Relaxed structures from a DFT study of gaseous CuCl(NMe3); name: chloro(trimethylamine)copper

They can include metastable forms and fragments. An ion may have rearranged or come apart. Learned potentials proposed many of the starting structures.

The neutral form of CuCl(NMe3) (3 C, 1 Cl, 1 Cu, 9 H and 1 N atoms, singlet), relaxed in ωB97X-D3(BJ):
15
pbc="F F F"
Cu 0.605 -1.772 0.769
Cl 1.234 -3.602 1.558
C 1.2 0.723 -0.398
N 0.017 -0.051 0.023
C -0.728 0.698 1.054
C -0.856 -0.3 -1.14
H 0.898 1.698 -0.825
H 1.855 0.896 0.467
H 1.76 0.157 -1.155
H -1.07 1.673 0.658
H -1.601 0.114 1.375
H -0.08 0.87 1.924
H -1.73 -0.888 -0.827
H -1.2 0.654 -1.582
H -0.304 -0.87 -1.9

The cation of CuCl(NMe3) (3 C, 1 Cl, 1 Cu, 9 H and 1 N atoms, charge +1, doublet), relaxed in ωB97X-D3(BJ):
15
pbc="F F F"
Cu 0.501 1.481 -1.23
Cl 0.959 3.46 -1.456
C -0.098 -1.172 -0.965
N 0.017 0.022 -0.085
C -1.284 0.32 0.57
C 1.081 -0.176 0.935
H -0.376 -2.054 -0.365
H 0.866 -1.371 -1.454
H -0.878 -1.005 -1.723
H -1.579 -0.526 1.211
H -2.058 0.48 -0.193
H -1.184 1.223 1.188
H 0.822 -1.031 1.58
H 1.171 0.728 1.551
H 2.04 -0.379 0.437

The anion of CuCl(NMe3) (3 C, 1 Cl, 1 Cu, 9 H and 1 N atoms, charge -1, doublet), relaxed in ωB97X-D3(BJ):
15
pbc="F F F"
Cu -0.154 -2.392 0.021
Cl -2.417 -2.374 0.354
C 1.569 0.286 -0.232
N 0.185 -0.107 -0.027
C -0.317 0.351 1.262
C -0.669 0.352 -1.115
H 1.689 1.393 -0.249
H 2.194 -0.131 0.572
H 1.934 -0.129 -1.184
H -0.306 1.461 1.338
H -1.342 -0.023 1.398
H 0.309 -0.066 2.066
H -1.69 -0.021 -0.949
H -0.68 1.463 -1.189
H -0.303 -0.063 -2.067

The neutral form of Cu(NMe3) (3 C, 1 Cu, 9 H and 1 N atoms, doublet), relaxed in ωB97X-D3(BJ):
14
pbc="F F F"
Cu -0.867 -2.144 -0.797
C 1.351 -0.358 -0.061
N -0.113 -0.278 -0.104
C -0.543 0.771 -1.034
C -0.653 -0.03 1.237
H 1.738 -0.578 -1.066
H 1.796 0.592 0.296
H 1.657 -1.171 0.613
H -0.159 0.552 -2.04
H -1.642 0.794 -1.08
H -0.175 1.766 -0.716
H -0.35 -0.842 1.913
H -1.751 -0.007 1.194
H -0.288 0.933 1.645

The cation of Cu(NMe3) (3 C, 1 Cu, 9 H and 1 N atoms, charge +1, singlet), relaxed in ωB97X-D3(BJ):
14
pbc="F F F"
Cu -0.583 -2.173 0.577
C 0.775 -0.367 -1.115
N -0.093 -0.346 0.092
C 0.643 0.287 1.218
C -1.322 0.438 -0.198
H 1.69 -0.94 -0.907
H 0.237 -0.828 -1.954
H 1.056 0.662 -1.393
H 0.005 0.313 2.113
H 1.556 -0.283 1.435
H 0.922 1.32 0.949
H -1.869 -0.02 -1.034
H -1.967 0.465 0.691
H -1.051 1.472 -0.473

The anion of Cu(NMe3) (3 C, 1 Cu, 9 H and 1 N atoms, charge -1, singlet), relaxed in ωB97X-D3(BJ):
14
pbc="F F F"
Cu -0.83 -3.536 1.436
C 0.96 -0.262 -1.018
N 0.172 0.732 -0.297
C 0.511 0.713 1.122
C -1.253 0.478 -0.481
H 0.772 -1.295 -0.661
H 0.72 -0.216 -2.094
H 2.034 -0.041 -0.899
H -0.067 1.489 1.651
H 0.3 -0.267 1.596
H 1.583 0.94 1.25
H -1.503 0.529 -1.554
H -1.561 -0.516 -0.095
H -1.838 1.252 0.043
